Relaxed structures: In0.1875Ga0.8125As0.25Sb0.75/Al0.75Ga0.25Sb on GaSb(001)

Each layer is strained to the substrate's lattice, and an alloy is one quasirandom cell.

A superlattice of the two layers (Al19As6Ga24In5Sb42), relaxed in r2SCAN:
96
Lattice="8.6394 0 0 0 8.6394 0 0 0 36.7064" pbc="T T T"
Ga 0.036 4.304 0.67
Ga 4.295 4.279 0.675
In 0.125 0.008 0.764
Ga 4.201 0.049 0.82
Sb 6.487 4.217 2.139
Sb 2.169 4.322 2.238
Sb 6.417 0.11 2.262
As 2.232 0.027 2.364
Ga 2.202 6.557 3.721
Ga 2.117 2.12 3.767
Ga 6.564 2.199 3.832
In 6.448 6.445 3.776
As 0.029 2.238 5.182
Sb 4.325 2.162 5.285
Sb 0.107 6.406 5.302
Sb 4.225 6.494 5.418
In 0.013 0.134 6.781
Ga 0.04 4.185 6.751
Ga 4.296 4.275 6.844
Ga 4.311 0.057 6.882
Sb 6.488 4.269 8.324
Sb 6.417 0.043 8.443
Sb 2.16 4.247 8.351
Sb 2.226 0.057 8.46
Ga 2.182 6.439 9.818
Ga 6.457 6.452 9.844
Ga 2.186 2.19 9.994
Ga 6.447 2.181 10
As 0.024 2.226 11.265
Sb 0.014 6.401 11.296
As 4.284 2.162 11.379
Sb 4.302 6.463 11.413
Ga 0.028 4.193 12.736
In 0.103 0.105 12.831
Ga 4.301 4.174 12.815
Ga 4.211 0.134 12.859
Sb 6.402 0.143 14.335
Sb 6.515 4.166 14.256
Sb 2.136 4.272 14.33
As 2.235 0.06 14.398
Ga 2.184 6.568 15.729
In 6.472 6.454 15.81
Ga 2.097 2.089 15.878
Ga 6.573 2.175 15.975
As 0.036 2.134 17.345
Sb 4.309 2.171 17.381
Sb 0.12 6.5 17.371
Sb 4.215 6.473 17.411
Al 0.024 0.113 18.809
Al 0.045 4.201 18.767
Al 4.303 0.014 18.917
Ga 4.266 4.308 18.914
Sb 6.503 4.31 20.336
Sb 2.135 0.034 20.434
Sb 6.509 0.015 20.385
Sb 2.124 4.288 20.436
Al 6.477 2.174 21.934
Al 2.134 6.481 21.943
Al 6.502 6.47 21.908
Al 2.158 2.16 22.005
Sb 4.334 2.164 23.512
Sb 8.619 2.165 23.508
Sb 4.328 6.476 23.466
Sb 8.626 6.478 23.502
Al 8.628 0.003 25.043
Ga 4.325 4.328 25.034
Al 8.631 4.32 25.048
Ga 4.327 8.632 25.027
Sb 6.465 0.003 26.585
Sb 2.168 4.323 26.572
Sb 6.466 4.318 26.586
Sb 2.168 8.638 26.571
Al 2.161 2.163 28.122
Ga 6.464 2.162 28.119
Al 2.161 6.478 28.124
Al 6.469 6.479 28.124
Sb 4.325 2.161 29.67
Sb 8.621 2.164 29.667
Sb 4.32 6.48 29.67
Sb 8.629 6.475 29.666
Ga 4.331 4.322 31.191
Al 8.613 4.325 31.231
Al 4.325 8.637 31.22
Al 8.626 8.634 31.214
Sb 2.186 4.334 32.718
Sb 6.439 4.327 32.791
Sb 2.157 8.625 32.75
Sb 6.475 8.634 32.782
Al 2.173 2.174 34.244
Al 6.451 2.152 34.334
Al 2.193 6.466 34.308
Al 6.44 6.492 34.359
Sb 0.035 2.224 35.781
Sb 0.019 6.411 35.813
Sb 4.266 2.126 35.864
Sb 4.292 6.516 35.955
